Relaxed structures: Pd3Be on amorphous SiO2

The learned potential PET-MAD made the oxide and the electrode by melting and quenching. DFT then relaxed the atoms toward forces of 0.1 eV/Å.

A periodic stack of oxide and electrode (Be23O68Pd70Si34), relaxed in r2SCAN:
195
Lattice="10.5 0 0 0 10.5 0 0 0 26.1893" pbc="T T T"
Si 5.171 1.909 0.068
Si 2.024 8.13 0.183
O 6.303 8.536 0.233
O 1.546 6.58 0.319
O 3.753 2.597 0.369
Si 4.833 9.274 0.399
O 8.792 9.664 0.385
O 8.082 4.002 0.604
Si 2.552 3.385 1.101
Si 7.692 8.732 1.089
O 6.244 2.196 1.236
O 1.622 9.112 1.414
O 8.489 7.38 1.583
Si 7.593 2.914 1.773
O 1.577 2.405 1.928
O 4.508 9.434 1.966
O 8.696 1.762 2.148
O 3.188 4.467 2.138
O 7.181 9.446 2.437
Si 1.372 9.691 2.933
O 10.297 10.194 2.935
Si 5.679 9.587 3.034
Si 8.796 6.999 3.124
O 7.206 3.591 3.209
Si 9.382 0.975 3.422
O 2.156 0.518 3.51
Si 1.536 2.045 3.51
O 9.994 5.918 3.571
O 5.682 0.541 3.711
Si 3.323 4.447 3.761
O 7.422 6.516 3.84
O 1.962 8.468 3.84
O 5.418 8.375 4.036
O 0.005 1.985 4.058
O 4.814 4.044 4.199
O 9.444 8.106 4.197
O 2.347 3.229 4.285
O 3.005 5.951 4.303
O 8.23 0.602 4.546
Si 6.318 3.632 4.58
Si 2.532 7.388 4.914
Si 6.648 0.697 5.021
Si 10.146 6.824 4.989
O 6.363 2.238 5.446
Si 7.412 6.237 5.457
O 6.901 4.725 5.622
Si 5.348 8.455 5.645
O 1.099 6.988 5.677
O 3.739 8.036 5.84
O 8.965 6.33 6.025
O 6.057 9.95 5.962
O 6.391 7.301 6.162
Pd 8.728 0.765 7.431
Pd 3.396 0.391 7.592
Pd 2.163 5.401 7.958
Pd 5.5 2.631 8.063
Pd 0.618 10.183 8.124
Pd 9.871 4.865 8.245
Pd 0.399 7.457 8.39
Pd 0.189 2.326 8.566
Pd 2.878 2.891 8.562
Pd 6.589 8.065 8.629
Be 4.386 4.591 8.688
Pd 6.585 5.218 8.654
Be 4.775 9.584 8.727
Pd 4.263 6.846 9.023
Pd 8.014 2.869 9.116
Pd 6.715 0.341 9.161
Be 2.012 0.815 9.381
Pd 8.944 9.21 9.359
Pd 2.616 9.051 9.54
Be 9.213 0.921 9.633
Be 1.111 4.324 9.562
Be 2.057 6.747 9.728
Pd 8.712 6.522 9.914
Pd 4.252 1.078 10.068
Be 0.471 8.268 10.389
Pd 5.422 3.511 10.578
Be 7.55 4.624 10.642
Pd 3.031 4.862 10.673
Be 7.3 8.137 10.733
Pd 5.171 8.997 10.817
Be 7.007 1.897 10.882
Pd 1.529 2.405 10.906
Pd 9.83 4.163 10.944
Pd 0.477 10.419 10.943
Pd 5.878 6.182 11.183
Pd 0.734 6.352 11.56
Pd 3.229 7.447 11.637
Pd 9.193 1.793 11.732
Pd 7.465 10.322 11.804
Be 3.456 2.549 11.938
Pd 9.302 8.272 11.894
Pd 3.096 0.085 12.24
Pd 5.427 1.613 12.618
Pd 8.474 5.894 12.588
Pd 7.275 3.569 12.673
Be 5.417 9.961 12.809
Pd 1.634 4.111 12.97
Pd 4.419 4.329 13.047
Pd 6.672 8.051 13.018
Pd 1.271 8.76 13.036
Be 4.717 6.708 13.146
Pd 0.813 1.349 13.284
Be 9.716 3.844 13.362
Pd 9.37 9.956 13.801
Pd 2.61 6.514 14.02
Pd 4.056 8.799 14.067
Pd 3.179 2.06 14.255
Pd 6.298 5.744 14.334
Pd 0.059 6.014 14.32
Pd 8.595 1.967 14.427
Pd 6.697 10.315 14.686
Be 2.062 10.356 14.661
Be 4.533 0.494 14.866
Pd 5.913 2.742 14.992
Pd 8.402 7.539 15.008
Pd 0.595 3.318 15.303
Pd 8.455 4.566 15.279
Be 6.135 8.042 15.267
Pd 3.208 4.375 15.528
Pd 0.611 8.574 15.599
Pd 0.078 0.716 15.778
Be 8.887 9.53 15.953
Be 5.456 4.763 16.13
Pd 4.443 6.941 16.101
Be 10.477 5.184 16.426
Be 9.172 2.789 16.495
Pd 3.222 9.506 16.487
Pd 1.849 6.427 16.637
Pd 2.48 1.704 16.847
Be 4.422 2.89 16.822
Pd 5.225 0.819 16.942
Pd 7.895 1.017 16.971
Pd 6.982 6.166 17.05
Pd 7.02 8.894 17.103
Pd 9.63 7.037 17.367
Be 1.303 10.27 17.355
Pd 6.677 3.431 17.467
Pd 1.447 4.074 17.796
Pd 4.14 4.857 17.921
Pd 9.162 4.403 18.008
Pd 9.692 9.72 17.985
Pd 10.415 1.89 18.134
Pd 1.487 8.338 18.347
O 3.075 10.307 20.029
O 3.074 2.693 20.228
O 4.389 5.173 20.234
O 7.615 1.039 20.318
O 4.769 7.931 20.344
O 9.69 9.688 20.502
O 5.367 0.177 20.815
Si 2.695 1.224 20.809
O 5.565 2.898 20.781
Si 4.284 9.453 20.754
Si 4.154 3.693 20.941
O 1.084 1.161 20.953
Si 6.274 1.502 21.127
Si 4.688 6.505 21.179
Si 8.349 10.382 21.185
Si 0.136 0.033 21.587
O 7.286 9.338 21.84
O 5.987 6.039 22.107
O 3.406 6.559 22.187
O 9.304 0.664 22.298
O 3.452 1.222 22.281
O 3.738 9.175 22.263
O 3.632 4.017 22.46
O 6.838 1.735 22.646
O 0.944 9.625 22.637
Si 3.873 10.457 23.236
Si 3.342 5.39 23.321
Si 6.698 9.247 23.372
O 5.457 10.309 23.667
Si 6.056 6.25 23.767
O 6.039 7.858 23.787
Si 7.188 2.251 24.136
O 8.187 3.526 24.137
O 1.922 5.462 24.093
O 8.087 9.387 24.177
Si 1.198 9.886 24.219
O 4.64 5.627 24.309
O 2.705 0.009 24.375
O 7.293 5.766 24.731
O 10.444 0.232 24.813
O 5.766 2.534 24.877
O 1.208 8.508 25.024
O 7.981 1.228 25.112
Si 8.884 10.406 25.142
Si 8.399 4.657 25.293
O 9.935 5.263 25.285
Si 1.07 5.374 25.498
O 3.623 8.347 26.032
O 4.938 0.312 26.098
O 1.59 4.022 26.18

A periodic stack of oxide and electrode (Be23O68Pd70Si34), relaxed in r2SCAN:
195
Lattice="10.5 0 0 0 10.5 0 0 0 27.0324" pbc="T T T"
O 1.427 6.121 0.018
O 3.652 0.247 0.183
O 2.668 3.815 0.683
O 5.261 8.775 0.951
O 10.01 7.757 1.123
Si 6.657 7.994 1.107
Si 0.506 6.494 1.314
O 7.808 9.08 1.413
Si 4.223 9.912 1.42
O 10.182 5.11 1.551
O 1.659 1.558 1.963
O 2.954 9.105 2.026
O 10.043 10.306 1.968
Si 2.422 3.014 2.099
Si 9.276 8.882 2.056
O 6.506 6.896 2.309
O 4.971 0.485 2.377
O 9.846 2.514 2.473
Si 0.217 1.126 2.629
O 1.421 6.969 2.578
Si 10.348 4.04 2.764
O 3.804 2.756 2.887
O 1.453 3.923 3.037
O 3.943 6.785 2.959
Si 2.706 7.84 3.009
Si 5.419 7.178 3.484
Si 4.536 1.477 3.571
O 9.046 8.323 3.567
O 5.448 8.755 3.94
O 9.605 4.775 3.96
O 0.439 0.658 4.18
O 5.785 2.087 4.42
O 3.56 0.632 4.545
O 2.562 8.523 4.475
O 8.515 2.091 4.852
O 7.221 4.356 5.022
O 5.727 6.689 5.015
Si 7.038 2.723 5.173
Si 8.768 8.202 5.168
Si 8.718 5.01 5.267
Si 3.142 9.782 5.343
O 8.793 6.606 5.592
Si 5.755 8.343 5.579
Si 0.303 0.031 5.665
O 7.342 8.799 5.702
O 9.93 9.159 5.809
O 4.47 9.272 6.189
O 1.82 10.226 6.217
O 9.428 3.998 6.38
Si 8.986 2.36 6.473
O 10.127 1.187 6.63
O 7.299 2.355 6.801
Pd 5.7 6.718 7.399
Pd 1.837 3.824 7.929
Pd 2.952 6.338 7.974
Pd 4.561 4.221 8.382
Pd 9.565 3.671 8.588
Pd 4.186 8.668 8.559
Pd 1.032 1.052 8.719
Pd 1.362 8.691 8.688
Pd 6.754 2.564 9.036
Pd 9.192 9.148 9.006
Pd 0.617 6.02 9.121
Be 4.65 6.362 9.396
Pd 6.749 5.262 9.473
Pd 3.353 2.215 9.643
Pd 6.693 8.169 9.688
Pd 5.464 0.309 9.782
Be 1.122 3.017 9.802
Pd 9.196 1.361 10.12
Pd 8.816 6.511 10.286
Be 0.293 10.112 10.265
Be 7.59 10.319 10.286
Be 8.156 3.453 10.425
Pd 2.651 4.788 10.381
Be 0.179 7.804 10.37
Pd 2.859 10.194 10.373
Pd 2.86 7.445 10.595
Be 4.761 8.82 10.727
Pd 5.121 3.797 11.148
Pd 10.272 4.177 11.106
Pd 5.332 6.628 11.525
Pd 1.106 1.413 11.638
Pd 6.891 1.849 11.695
Be 2.796 3.026 11.675
Pd 9.007 8.966 11.671
Pd 4.206 1.29 12.106
Pd 1.172 9.027 12.09
Pd 7.634 4.716 12.187
Pd 1.011 6.235 12.172
Pd 6.427 9.73 12.203
Be 9.279 6.554 12.384
Pd 9.234 2.42 12.706
Pd 3.927 9.019 12.861
Pd 3.392 4.822 13.068
Be 5.636 4.994 13.082
Be 2.395 0.307 13.182
Be 2.65 7.299 13.206
Pd 7.35 7.276 13.23
Pd 1.143 3.497 13.434
Pd 10.082 0.103 13.678
Be 3.174 2.484 13.886
Be 8.185 9.27 13.887
Pd 5.374 2.982 14.092
Pd 9.594 5.04 14.144
Pd 10.068 7.813 14.087
Be 7.814 3.263 14.168
Pd 4.767 6.77 14.226
Pd 7.283 0.945 14.272
Pd 1.72 9.244 14.71
Pd 4.228 0.52 14.76
Pd 6.943 5.173 14.956
Pd 1.871 6.166 14.966
Pd 6.138 9.066 15.033
Pd 1.594 1.444 15.116
Pd 9.493 2.197 15.389
Be 0.594 4.034 15.67
Pd 2.958 3.692 15.886
Pd 8.182 7.28 15.911
Be 5.116 4.515 16.038
Be 10.164 6.231 16.038
Pd 8.848 9.869 16.008
Pd 3.599 8.164 16.072
Be 5.774 7.092 16.279
Be 4.741 2.05 16.414
Pd 6.895 2.82 16.428
Be 2.718 10.266 16.471
Be 6.981 0.442 16.634
Pd 9.025 4.435 16.852
Pd 0.697 8.004 16.893
Pd 0.63 0.155 17.227
Pd 4.898 10.174 17.284
Pd 3.818 5.929 17.358
Pd 0.654 2.784 17.489
Pd 1.161 5.403 17.483
Pd 6.575 5.625 17.675
Pd 2.995 1.521 17.778
Pd 8.741 1.366 17.863
Pd 6.835 8.458 17.863
Pd 4.788 3.551 18.071
Be 4.645 7.962 18.084
Pd 9.199 6.629 18.267
Pd 2.655 9.076 18.441
Pd 9.354 9.225 18.535
Pd 6.219 1.368 18.65
O 0.273 3.118 19.816
O 2.53 2.066 20.717
O 5.05 0.875 20.848
O 6.115 5.63 20.759
Si 0.934 2.075 20.944
O 8.617 4.234 20.94
O 0.372 0.564 21.036
Si 10.227 4.129 21.029
O 0.114 8.305 21.018
O 4.679 3.516 21.329
O 0.307 5.629 21.313
Si 3.997 2.075 21.357
Si 7.583 5.367 21.483
O 8.45 6.727 21.608
Si 10.055 6.984 21.81
Si 0.262 9.696 21.893
Si 5.349 4.819 22.003
O 0.398 3.093 22.133
Si 4.978 0.194 22.362
O 4.226 9.264 22.453
O 6.803 4.683 22.789
O 1.6 9.542 22.799
O 9.387 9.68 22.788
O 3.938 1.399 22.857
O 4.227 5.454 22.953
O 6.349 0.242 23.206
O 10.218 7.339 23.417
Si 2.966 9.015 23.481
O 2.878 7.454 23.887
Si 9.276 8.56 23.997
O 0.009 1.491 24.271
Si 3.914 6.278 24.321
O 7.849 7.844 24.272
Si 6.456 0.37 24.838
O 5.317 6.966 24.766
O 3.298 9.854 24.808
O 7.936 0.934 25.224
Si 9.543 0.637 25.33
O 5.169 1.228 25.347
Si 6.577 7.831 25.286
O 9.716 9.495 25.271
O 3.253 5.284 25.436
O 2.459 1.728 25.478
Si 0.903 2.163 25.514
O 6.214 9.397 25.454
Si 3.657 0.666 25.679
O 0.999 3.78 25.715
Si 2.099 4.745 26.479
O 10.374 1.362 26.579
O 6.98 7.246 26.739

A periodic stack of oxide and electrode (Be23O68Pd70Si34), relaxed in r2SCAN:
195
Lattice="10.5 0 0 0 10.5 0 0 0 27.5603" pbc="T T T"
Si 3.587 6.271 0.065
Si 2.271 10.482 0.308
O 1.24 2.995 0.434
O 2.023 6.446 0.493
Si 0.945 7.666 0.464
O 1.736 9.036 0.727
O 4.406 5.42 1.203
O 6.893 9.191 1.21
Si 4.511 3.787 1.341
O 2.298 0.922 1.623
O 10.305 7.583 1.599
Si 1.854 2.467 1.858
O 5.812 3.146 2.06
O 3.192 3.32 2.172
O 7.59 1.07 2.333
Si 7.379 9.943 2.554
Si 6.852 2.366 3.022
O 0.762 2.571 3.06
Si 9.937 8.062 3.094
O 8.77 9.222 3.071
O 7.804 3.534 3.638
O 6.091 9.794 3.557
O 9.425 6.722 3.846
O 0.831 8.469 3.873
O 6.146 1.718 4.34
O 3.752 0.815 4.372
Si 5.324 0.328 4.558
Si 0.508 3.023 4.609
O 0.585 4.653 4.613
O 5.075 5.278 4.572
O 2.789 6.662 4.766
Si 10.092 5.87 5.053
Si 1.651 7.798 5.13
Si 8.206 3.73 5.21
O 9.521 2.701 5.287
O 1.685 2.289 5.458
Si 4.232 6.418 5.487
Si 3.155 1.633 5.685
O 8.802 5.155 5.729
Si 5.203 4.147 5.801
O 4.211 2.881 5.927
O 0.485 6.928 5.927
O 2.395 8.963 5.949
O 6.766 3.699 6.046
O 5.285 10.168 6.032
O 4.667 7.836 6.083
Si 3.901 9.369 6.64
O 4.455 5.307 6.764
O 3.178 0.574 6.926
Pd 6.87 0.476 8.628
Pd 3.874 5.653 8.743
Pd 9.675 0.867 8.774
Pd 4.78 2.339 8.844
Pd 3.906 8.434 8.806
Pd 1.269 8.688 8.793
Pd 7.441 3.138 8.857
Pd 6.763 5.752 8.919
Pd 10.049 3.65 8.993
Pd 1.244 5.958 8.995
Pd 2.193 0.787 9.13
Pd 9.15 8.689 9.229
Pd 6.5 8.508 9.541
Pd 2.478 3.555 9.716
Pd 9.219 6.082 9.695
Be 0.689 2.087 10.054
Be 5.16 6.635 10.164
Pd 4.544 0.079 10.338
Be 8.132 10.412 10.322
Be 2.53 9.347 10.49
Pd 5.327 4.335 10.749
Pd 6.492 1.832 10.974
Be 4.052 2.399 10.978
Pd 0.381 10.235 11.042
Pd 0.59 7.436 11.127
Pd 9.217 1.966 11.187
Pd 2.964 5.951 11.219
Pd 8.006 4.249 11.305
Pd 0.556 4.485 11.402
Pd 6.989 6.685 11.521
Pd 4.502 8.214 11.573
Pd 1.978 2.048 11.94
Pd 8.792 8.562 11.879
Be 9.377 5.964 12.099
Pd 6.502 9.922 12.248
Be 2.265 7.876 12.42
Be 8.764 0.19 12.473
Be 5.136 5.859 12.548
Be 5.907 3.296 12.718
Pd 2.719 10.081 12.671
Pd 4.643 1.399 12.986
Pd 3.723 4.056 13.04
Pd 7.501 1.762 13.507
Be 1.286 3.561 13.534
Pd 9.489 3.837 13.519
Pd 10.425 1.212 13.559
Pd 1.086 6.087 13.574
Pd 0.483 8.887 13.586
Pd 6.988 4.937 13.778
Pd 3.7 7.023 13.825
Be 4.577 9.245 13.781
Pd 6.417 7.69 13.91
Pd 9.065 6.886 14.204
Pd 8.471 9.6 14.458
Pd 2.38 1.665 14.772
Pd 5.926 0.053 15.078
Be 8.931 1.242 15.329
Pd 4.884 2.75 15.365
Pd 2.388 4.4 15.371
Be 8.98 4.789 15.429
Pd 2.701 9.511 15.366
Pd 4.983 5.411 15.514
Be 0.679 8.039 15.619
Pd 0.082 2.919 15.798
Pd 7.651 3.002 15.87
Pd 0.16 10.427 15.986
Pd 4.974 8.165 16.077
Be 7.163 8.591 16.06
Pd 2.631 6.896 16.212
Be 3.931 0.78 16.269
Pd 0.16 5.889 16.284
Pd 7.448 6.152 16.381
Be 2.788 2.81 16.769
Be 6.076 1.522 16.891
Pd 9.246 8.162 16.995
Pd 7.912 0.111 17.09
Be 5.936 3.974 17.157
Be 5.399 6.448 17.539
Pd 2.07 0.873 17.652
Pd 9.016 4.355 17.777
Pd 1.329 8.668 17.821
Pd 5.077 10.245 17.841
Pd 1.264 3.913 18.047
Pd 3.797 4.935 17.956
Pd 9.894 1.739 18.127
Be 10.001 10.006 18.097
Pd 4.423 2.363 18.198
Be 1.894 6.213 18.195
Pd 6.751 8.077 18.259
Pd 7.209 2.444 18.52
Pd 3.828 7.736 18.524
Pd 6.607 5.155 18.863
Pd 10.372 6.499 18.864
Si 10.265 1.938 20.376
O 6.98 3.516 20.437
O 0.493 3.43 20.629
O 0.82 0.777 20.928
O 1.123 8.527 21.163
O 8.952 1.939 21.349
O 1.613 5.781 21.401
O 6.412 1.158 21.561
Si 7.41 2.484 21.563
Si 0.871 4.372 21.877
Si 0.891 9.993 21.914
Si 1.633 7.271 22.099
O 3.112 7.695 22.634
O 9.947 9.916 22.607
O 4.782 9.775 22.662
O 10.096 4.869 22.786
Si 6.028 0.286 22.873
O 1.782 3.478 22.893
O 2.143 10.094 22.97
O 7.32 3.074 23.105
Si 3.44 9.149 23.321
O 7.356 9.943 23.28
O 0.602 7.204 23.357
Si 8.886 9.987 23.799
Si 0.004 5.85 24.032
O 5.616 1.341 24.051
Si 6.473 2.683 24.427
Si 1.729 3.626 24.512
O 9.147 0.823 24.673
O 9.111 8.722 24.742
O 1.249 5.152 24.811
O 5.572 3.921 24.949
O 3.646 8.947 24.92
O 9.288 6.175 25.038
O 3.141 3.207 25.124
O 0.672 2.701 25.287
O 7.328 2.312 25.749
Si 9.265 7.59 25.847
Si 4.302 3.956 25.938
Si 8.494 1.271 26.089
O 3.802 5.46 26.238
O 5.93 9.223 26.232
Si 4.341 9.043 26.384
O 0.19 7.705 26.601
O 1.271 0.654 26.79
Si 0.585 2.121 26.787
O 8.035 7.758 26.882
O 8.087 10.438 26.881
O 9.514 2.015 27.084
Si 7.22 9.131 27.194
O 3.729 10.305 27.194
O 4.16 7.74 27.326
O 4.53 3.219 27.371

A periodic stack of oxide and electrode (Be23O68Pd70Si34), relaxed in r2SCAN:
195
Lattice="10.5 0 0 0 10.5 0 0 0 26.471" pbc="T T T"
Si 7.597 4.549 0.213
O 6.317 5.538 0.2
Si 4.789 5.976 0.522
O 0.34 3.363 0.688
O 8.952 5.289 0.693
O 2.888 2.611 0.811
O 8.893 10.107 1.047
O 7.394 3.309 1.241
O 0.953 5.879 1.264
O 4.665 7.379 1.337
Si 3.639 8.632 1.341
Si 10.306 4.736 1.376
O 4.154 4.843 1.475
Si 3.781 3.349 1.927
O 2.193 8.149 1.877
O 10.033 7.951 2.015
O 5.122 2.466 2.086
Si 0.953 7.194 2.22
O 4.193 9.805 2.296
Si 9.378 9.371 2.403
Si 6.614 2.854 2.582
O 10.034 4.544 2.974
O 2.883 3.482 3.262
O 8.046 9.314 3.318
O 0.037 10.108 3.263
O 7.452 1.69 3.379
O 6.425 4.062 3.667
O 7.328 6.798 3.719
O 0.977 6.636 3.754
O 0.717 1.985 3.866
Si 4.498 9.99 3.857
O 4.94 1.001 4.24
Si 7.121 8.358 4.206
Si 0.135 5.341 4.266
O 5.622 8.908 4.289
Si 1.859 3.007 4.403
Si 0.185 0.603 4.524
O 3.135 9.848 4.721
Si 7.896 1.553 4.964
O 1.133 4.319 5.043
O 9.239 0.757 5.19
O 9.408 5.813 5.215
Si 7.92 6.423 5.227
Si 6.625 3.92 5.275
O 2.675 2.122 5.469
O 8.003 3.082 5.505
O 7.741 7.99 5.715
O 1.107 0.156 5.808
Si 2.712 0.509 5.811
Si 5.275 1.427 5.792
O 6.785 0.826 5.923
O 5.395 3.052 5.898
O 6.853 5.388 5.906
O 4.136 0.666 6.692
Pd 1.636 5.437 7.649
Pd 4.082 6.951 7.587
Pd 10.46 0.677 8.305
Pd 10.163 3.415 8.305
Pd 6.274 5.315 8.288
Pd 9.309 5.995 8.335
Pd 1.054 8.431 8.446
Pd 6.197 8.728 8.404
Pd 8.889 8.767 8.452
Pd 3.806 4.347 8.846
Pd 7.634 0.718 8.937
Pd 3.146 1.638 8.866
Pd 3.597 9.365 8.877
Be 1.697 3.628 9.075
Be 0.823 6.139 9.434
Be 1.671 0.05 9.499
Be 5.154 6.776 9.529
Be 5.459 0.054 9.698
Pd 7.819 3.77 9.838
Be 9.307 2.005 9.852
Pd 5.616 2.321 9.914
Pd 2.878 6.918 9.881
Pd 7.371 6.858 10.101
Be 7.555 9.286 10.191
Pd 1.041 2.071 10.608
Pd 10.01 7.528 10.556
Pd 10.139 4.744 10.718
Be 3.598 2.803 10.832
Pd 9.696 10.305 10.78
Pd 5.335 8.611 11.017
Pd 5.341 4.849 11.058
Pd 1.908 9.053 11.097
Pd 2.332 4.657 11.159
Pd 3.757 0.475 11.354
Pd 6.914 0.546 11.688
Be 1.425 6.773 11.825
Be 6.986 3.159 11.929
Pd 9.199 2.392 12.123
Pd 7.885 5.26 12.174
Pd 8.024 8.434 12.239
Be 6.194 6.799 12.307
Be 0.039 8.737 12.322
Pd 3.814 6.7 12.424
Be 0.533 3.883 12.523
Pd 5.048 2.462 12.75
Be 3.812 4.42 12.935
Be 8.884 0.184 12.998
Pd 2.382 2.52 12.956
Pd 0.742 0.363 13.065
Pd 10.077 6.37 13.116
Pd 4.685 9.006 13.537
Be 3.036 0.014 13.617
Pd 1.922 8.257 13.632
Pd 5.762 4.967 13.864
Pd 1.838 5.239 13.911
Pd 7.37 2.1 14.12
Pd 7.212 9.93 14.311
Pd 9.845 8.776 14.372
Pd 0.093 2.972 14.452
Pd 7.356 7.112 14.496
Pd 8.411 4.535 14.654
Pd 4.842 0.876 14.89
Pd 3.69 3.588 15.137
Pd 3.886 6.662 15.164
Pd 9.461 0.696 15.302
Pd 2.035 1.273 15.332
Be 9.407 6.561 15.383
Pd 3.015 9.375 15.826
Pd 1.104 7.266 15.937
Pd 5.672 8.593 16.002
Be 5.917 6.082 16.097
Pd 6.303 3.62 16.186
Be 2.379 5.257 16.24
Be 0.622 9.854 16.3
Pd 0.023 4.801 16.392
Pd 8.508 8.543 16.553
Pd 6.952 0.687 16.784
Pd 8.806 2.808 16.831
Be 0.327 1.783 16.9
Pd 8.013 5.711 17.089
Pd 4.414 2.002 17.258
Pd 2 3.217 17.378
Pd 4.314 5.016 17.397
Be 9.995 6.835 17.578
Pd 3.425 7.633 17.795
Pd 9.554 0.194 17.93
Pd 2.016 0.47 17.877
Be 6.943 9.307 17.976
Pd 4.699 9.984 18.012
Pd 6.029 7.265 18.229
Pd 1.563 5.861 18.314
Pd 0.826 8.55 18.253
Pd 8.596 7.867 19.029
O 5.013 4.473 19.546
O 7.578 3.755 20.499
O 2.719 2.707 20.572
O 10.413 3.75 20.573
Si 3.803 3.976 20.598
O 2.499 5.025 20.731
Si 6.167 4.533 20.77
O 9.092 1.554 20.985
Si 8.97 3.174 21.15
Si 1.479 3.735 21.061
O 0.061 9.654 21.066
O 6.497 6.055 21.256
O 8.708 7.51 21.362
O 4.998 3.878 21.769
Si 9.851 0.444 21.864
Si 9.714 8.604 22.023
Si 7.451 6.902 22.249
O 8.789 3.473 22.732
O 1.359 3.551 22.666
O 8.878 9.886 22.683
O 0.338 1.145 22.938
O 6.821 8.194 22.98
O 0.054 7.811 23.149
O 8.024 5.924 23.386
O 2.291 5.781 23.457
Si 1.319 4.571 23.895
Si 8.748 4.579 23.907
O 3.413 8.054 23.959
O 5.135 10.045 24.073
O 10.283 4.944 24.262
Si 6.466 9.069 24.296
Si 0.576 0.705 24.486
O 1.22 9.727 24.486
Si 2.802 6.728 24.643
Si 0.475 8.298 24.65
Si 4.289 8.959 24.961
O 7.914 4.024 25.174
O 7.506 9.889 25.176
O 9.675 0.696 25.281
O 2.002 4.089 25.266
O 5.653 8.087 25.327
O 1.522 1.642 25.35
O 1.435 7.239 25.381
O 9.666 8.527 25.559
O 3.854 6.079 25.669
Si 8.92 9.926 25.917
Si 1.66 2.919 26.311
O 3.507 9.294 26.329
